Relaxed surfaces of Mg4Mo3O12 (Pnma)

Miller indices refer to the conventional cell with roughly a = 5.2 Å, b = 10.7 Å, c = 17.4 Å. A slab's termination, or an adsorbate's site, needn't be the most stable one. Unless it was free, the lattice is the bulk crystal's, which may come from another functional.

A (001) slab with H added as an adsorbate (HMg32Mo24O96, net moment 1 μB), relaxed in r2SCAN+U with the first 48 atoms held:
153
Lattice="10.2897 0 0 0 10.5987 0 0 0 31.6366" pbc="T T F"
O 0.666 9.667 6.335
O 5.591 9.72 6.341
O 5.757 6.384 6.541
Mg 4.861 8.019 6.473
O 7.664 1.114 6.642
O 0.77 6.346 6.571
Mg 10.136 8.016 6.572
O 2.498 1.282 6.764
O 2.227 3.956 6.77
O 7.432 3.853 7
Mg 8.792 2.51 7.431
Mg 3.729 2.64 7.414
Mo 6.361 0.276 7.518
Mo 1.276 0.263 7.557
Mo 6.329 5.075 7.646
O 8.538 7.899 7.571
Mo 1.172 5.004 7.653
O 3.346 7.94 7.691
O 9.998 4.044 8.077
O 4.759 4.152 8.139
O 4.903 1.25 8.203
O 10.05 1.189 8.179
O 2.196 5.438 9.059
O 7.384 5.709 9.095
O 2.274 10.333 9.07
O 7.312 10.404 9.063
Mo 8.755 7.814 9.355
Mo 3.714 7.996 9.421
O 10.006 6.409 9.593
O 4.732 6.572 9.702
O 9.922 9.265 9.651
O 4.801 9.362 9.7
Mg 9.051 0.508 9.829
Mg 3.89 0.685 9.89
Mg 3.896 4.592 9.932
Mg 8.997 4.657 9.895
O 2.928 2.636 10.092
O 8.079 2.68 10.06
O 2.308 7.918 10.542
O 7.475 7.952 10.698
Mg 1.312 6.098 10.837
Mg 1.311 9.749 10.769
Mg 6.572 9.785 10.848
O 0.49 1.191 10.881
O 5.643 1.255 10.908
O 0.477 4.005 10.854
O 5.659 4.077 10.87
Mg 6.542 6.134 10.895
Mo 1.483 2.603 11.209
Mo 6.667 2.656 11.203
O 2.993 5.209 11.649
O 3.009 0.08 11.656
O 8.188 0.123 11.666
O 8.161 5.168 11.692
O 0.184 6.594 12.403
O 5.308 6.617 12.387
O 0.217 9.304 12.398
O 5.35 9.312 12.381
O 1.78 2.639 12.945
O 6.965 2.654 12.942
Mo 4.004 5.649 13.199
Mo 9.166 5.64 13.228
Mo 4.017 10.236 13.188
Mo 9.174 10.23 13.2
Mg 1.109 7.933 13.687
Mg 6.273 7.95 13.664
O 4.273 1.278 13.912
O 9.419 1.27 13.942
O 4.267 3.993 13.867
O 9.426 3.995 13.924
O 2.637 6.606 14.13
O 7.792 6.621 14.133
O 2.655 9.272 14.127
O 7.793 9.298 14.143
Mg 5.585 2.643 14.545
Mg 0.438 2.628 14.578
Mg 3.012 2.648 14.623
Mg 8.157 2.645 14.647
O 5.194 6.571 15.01
O 0.083 9.237 15.036
O 5.233 9.247 15.037
O 0.06 6.566 15.052
O 1.723 1.271 15.256
O 6.846 1.28 15.285
O 1.701 3.994 15.296
O 6.835 4.003 15.277
Mg 3.688 7.925 15.478
Mg 8.835 7.921 15.503
Mo 1.469 10.216 15.932
Mo 1.427 5.634 16.011
Mo 6.551 5.651 15.985
Mo 6.595 10.225 15.958
O 4.378 2.696 16.242
O 9.541 2.652 16.285
O 7.9 6.542 16.785
O 2.751 6.589 16.783
O 7.882 9.241 16.784
O 2.779 9.277 16.768
O 0.455 0.099 17.446
O 5.592 0.093 17.501
O 0.422 5.144 17.549
O 5.538 5.193 17.516
Mo 9.235 2.605 18.02
Mo 4.083 2.717 17.981
O 8.251 1.165 18.276
O 3.088 1.301 18.287
O 3.066 4.109 18.341
Mg 9.078 6.138 18.34
Mg 3.969 9.719 18.303
Mg 9.108 9.684 18.285
O 8.19 3.974 18.364
Mg 3.889 6.243 18.411
O 10.094 7.888 18.419
O 5.01 7.973 18.517
Mg 1.35 0.59 19.203
Mg 6.498 0.574 19.232
O 0.329 2.568 19.235
O 5.486 2.689 19.16
Mg 6.413 4.718 19.279
Mg 1.361 4.812 19.316
O 2.182 6.644 19.538
O 7.449 6.464 19.566
O 2.397 9.468 19.581
O 7.477 9.365 19.693
Mo 1.03 8.159 19.785
Mo 6.245 7.869 19.884
O 10.127 10.122 19.985
O 4.829 5.72 20.14
O 4.817 10.345 20.1
O 9.862 5.442 20.156
O 7.342 1.22 20.925
O 2.328 1.24 20.978
O 2.139 4.107 21.043
O 7.366 4.083 21.06
Mo 8.703 10.526 21.262
Mo 3.715 0.198 21.451
Mg 0.915 2.596 21.462
Mo 3.706 5.041 21.522
Mo 8.843 4.975 21.547
O 0.731 7.952 21.543
Mg 6.112 2.546 21.552
O 6.02 7.928 21.657
O 10.07 1.16 22.244
O 4.841 3.858 22.192
O 4.776 1.212 22.365
O 9.857 3.853 22.393
Mg 2.299 7.878 22.587
O 3.235 9.519 22.573
O 8.441 6.26 22.694
Mg 7.586 7.957 22.744
O 3.172 6.251 22.758
O 8.443 9.594 22.843
H 9.741 1.313 23.134

A (001) slab with H added as an adsorbate (HMg32Mo24O96, net moment 1 μB), relaxed in r2SCAN+U with the first 48 atoms held:
153
Lattice="10.2897 0 0 0 10.5987 0 0 0 31.6366" pbc="T T F"
O 0.666 9.667 6.335
O 5.591 9.72 6.341
O 5.757 6.384 6.541
Mg 4.861 8.019 6.473
O 7.664 1.114 6.642
O 0.77 6.346 6.571
Mg 10.136 8.016 6.572
O 2.498 1.282 6.764
O 2.227 3.956 6.77
O 7.432 3.853 7
Mg 8.792 2.51 7.431
Mg 3.729 2.64 7.414
Mo 6.361 0.276 7.518
Mo 1.276 0.263 7.557
Mo 6.329 5.075 7.646
O 8.538 7.899 7.571
Mo 1.172 5.004 7.653
O 3.346 7.94 7.691
O 9.998 4.044 8.077
O 4.759 4.152 8.139
O 4.903 1.25 8.203
O 10.05 1.189 8.179
O 2.196 5.438 9.059
O 7.384 5.709 9.095
O 2.274 10.333 9.07
O 7.312 10.404 9.063
Mo 8.755 7.814 9.355
Mo 3.714 7.996 9.421
O 10.006 6.409 9.593
O 4.732 6.572 9.702
O 9.922 9.265 9.651
O 4.801 9.362 9.7
Mg 9.051 0.508 9.829
Mg 3.89 0.685 9.89
Mg 3.896 4.592 9.932
Mg 8.997 4.657 9.895
O 2.928 2.636 10.092
O 8.079 2.68 10.06
O 2.308 7.918 10.542
O 7.475 7.952 10.698
Mg 1.312 6.098 10.837
Mg 1.311 9.749 10.769
Mg 6.572 9.785 10.848
O 0.49 1.191 10.881
O 5.643 1.255 10.908
O 0.477 4.005 10.854
O 5.659 4.077 10.87
Mg 6.542 6.134 10.895
Mo 1.484 2.602 11.212
Mo 6.666 2.655 11.201
O 3.003 0.085 11.655
O 8.182 0.131 11.655
O 2.999 5.214 11.661
O 8.167 5.175 11.694
O 0.188 6.602 12.399
O 5.307 6.617 12.388
O 0.214 9.305 12.396
O 5.343 9.319 12.384
O 1.782 2.64 12.948
O 6.96 2.657 12.939
Mo 4.004 5.664 13.213
Mo 9.169 5.66 13.227
Mo 9.174 10.247 13.187
Mo 4.012 10.252 13.19
Mg 1.115 7.965 13.688
Mg 6.263 7.98 13.666
O 4.265 1.3 13.902
O 9.422 1.295 13.9
O 4.262 4.016 13.909
O 9.43 4.021 13.938
O 2.618 6.603 14.144
O 7.77 6.621 14.125
O 2.673 9.272 14.135
O 7.808 9.295 14.129
Mg 5.582 2.654 14.548
Mg 0.438 2.643 14.574
Mg 3.009 2.641 14.644
Mg 8.158 2.641 14.625
O 0.056 6.631 15.038
O 5.197 6.634 15.011
O 0.076 9.302 15.032
O 5.235 9.309 15.052
O 6.856 4.023 15.243
O 1.697 1.293 15.295
O 6.838 1.303 15.295
O 1.71 4.017 15.286
Mg 3.697 7.983 15.501
Mg 8.823 7.979 15.482
Mo 6.602 5.678 15.914
Mo 1.446 5.672 15.951
Mo 1.413 10.245 16.007
Mo 6.576 10.262 16.016
O 4.396 2.645 16.271
O 9.523 2.6 16.259
O 7.906 6.617 16.762
O 2.73 6.654 16.778
O 2.766 9.348 16.791
O 7.905 9.312 16.788
O 5.591 5.199 17.436
O 0.395 0.105 17.531
O 0.443 5.203 17.494
O 5.568 0.152 17.553
Mo 9.226 2.583 17.996
Mo 4.089 2.69 18.007
O 8.23 4 18.288
O 3.102 4.126 18.267
Mg 3.959 6.21 18.28
Mg 9.11 6.18 18.291
Mg 3.933 9.758 18.348
O 8.21 1.189 18.356
O 3.046 1.32 18.358
O 4.948 8.007 18.418
Mg 9.034 9.652 18.419
O 10.156 7.926 18.511
O 0.34 2.617 19.176
O 5.473 2.733 19.222
Mg 1.354 4.726 19.223
Mg 6.489 4.705 19.192
Mg 6.504 0.483 19.319
Mg 1.269 0.573 19.291
O 7.322 9.249 19.542
O 7.543 6.426 19.581
O 2.304 9.427 19.573
O 2.338 6.529 19.675
Mo 6.17 7.733 19.784
Mo 1.1 8.017 19.88
O 4.982 5.772 19.981
O 9.966 5.569 20.089
O 9.972 10.174 20.151
O 4.714 10.46 20.164
O 2.197 4.085 20.921
O 7.468 4.062 20.969
O 2.217 1.22 21.064
O 7.273 1.192 21.05
Mo 3.559 5.373 21.26
Mo 8.85 5.116 21.433
Mo 8.845 0.264 21.523
Mg 6.059 2.708 21.46
Mg 0.954 2.762 21.527
O 5.865 7.942 21.541
Mo 3.695 0.331 21.554
O 0.88 7.958 21.653
O 9.97 1.464 22.179
O 4.923 4.139 22.243
O 9.914 4.105 22.346
O 4.707 1.455 22.399
O 8.368 6.387 22.56
Mg 7.436 8.029 22.582
Mg 2.445 7.945 22.741
O 3.294 9.645 22.702
O 3.299 6.306 22.84
O 8.329 9.643 22.756
H 4.578 3.957 23.121
